Y2NO (R-3m)

Y2NO was modelled from Sc2NO (R-3m; itself a constructed crystal) by replacing Sc by Y.

Method
We optimised the atoms and lattice with plane-wave r2SCAN in our DFT code, keeping the symmetry. For comparison we relaxed it with the hybrid HSE06 (our DFT code).

Computing times, on virtual CPUs of a shared AMD EPYC server
Method | k-points | One run
r2SCAN (our DFT code) | 14×14×14 | 44 s on 1 CPU
MS2 (VASP) | 14×14×14 | not given
HSE06 (our DFT code) | 11×11×11 | 26 s on 6 CPUs
RPA@r2SCAN (VASP) | n/a | not given
One run is the wall time to compute the 4-atom cell from scratch, at fixed geometry with those k-points, plus any analysis of its bands, orbitals and charges, which differs between methods. The RPA's time for a cell covers about twenty starts of its program, on the primitive cell and several k-meshes, which count as one run.

The plasma energy is the unscreened one, from the bands' slopes on the Fermi surface, which was sampled on a fine grid of its own, and not on the k-mesh. It is not the plasmon's energy, which is shifted by transitions between bands. Among metals that have been measured, Drude fits to optical data mostly come within 10% of such values for simple and noble metals. They are up to about 40% lower for transition metals and their compounds, and lower still for strongly correlated ones. The mean over directions is a root mean square. The resistivity is only the part that phonons cause in a perfect, ordered crystal, by the Boltzmann equation with harmonic phonons and no thermal expansion. In tests, half of 74 compounds measured 1.1 to 2 times r2SCAN's value, or 1.2 to 2.1 times PBEsol's, in part from their defects. A quarter measured more, carbides often several times as much, and a few about a third less than was computed. Oxides are less sure: in IrO₂, both functionals give only about a quarter of a clean crystal's value. The mean over directions is the inverse of the mean conductivity, and is near a polycrystal's value. HSE06 tends to make a metal's bands too wide and its moments too large, so a GGA is often nearer to measurement.

Properties
Property | r2SCAN | HSE06
Formation energy (eV/atom) | −2.609 | −2.453
Volume per atom (Å³) | 14.20 | 14.06
Resistivity from phonons at 300 K (mean over directions), in μΩ cm | 14.7 | n/a
Drude plasma energy (mean over directions), in eV | 5.84 | n/a

It has no band gap in r2SCAN, and the states at the Fermi level are mainly Y d. It has none in HSE06 either.

Stability
At 0 K, r2SCAN finds no imaginary vibration in a supercell of 500 atoms. The RPA's numerical error is about 5 meV per atom in a crystal with a clear gap and 15 in one without, or at times three times that, so it doesn't resolve smaller differences. In RPA@r2SCAN (VASP), at the r2SCAN geometry, this crystal's formation energy from the elements is −2.572 eV/atom.

Structure
The crystal is trigonal (R-3m). Its primitive cell in POSCAR format:
Y2NO
1.0
-3.4219 0 0
1.7109 -2.9634 0
1.7109 0.9878 5.6001
N O Y
1 1 2
Direct
0 0.5 0.5
0 0 0
0.4939 0.247 0.7409
0.5061 0.753 0.2591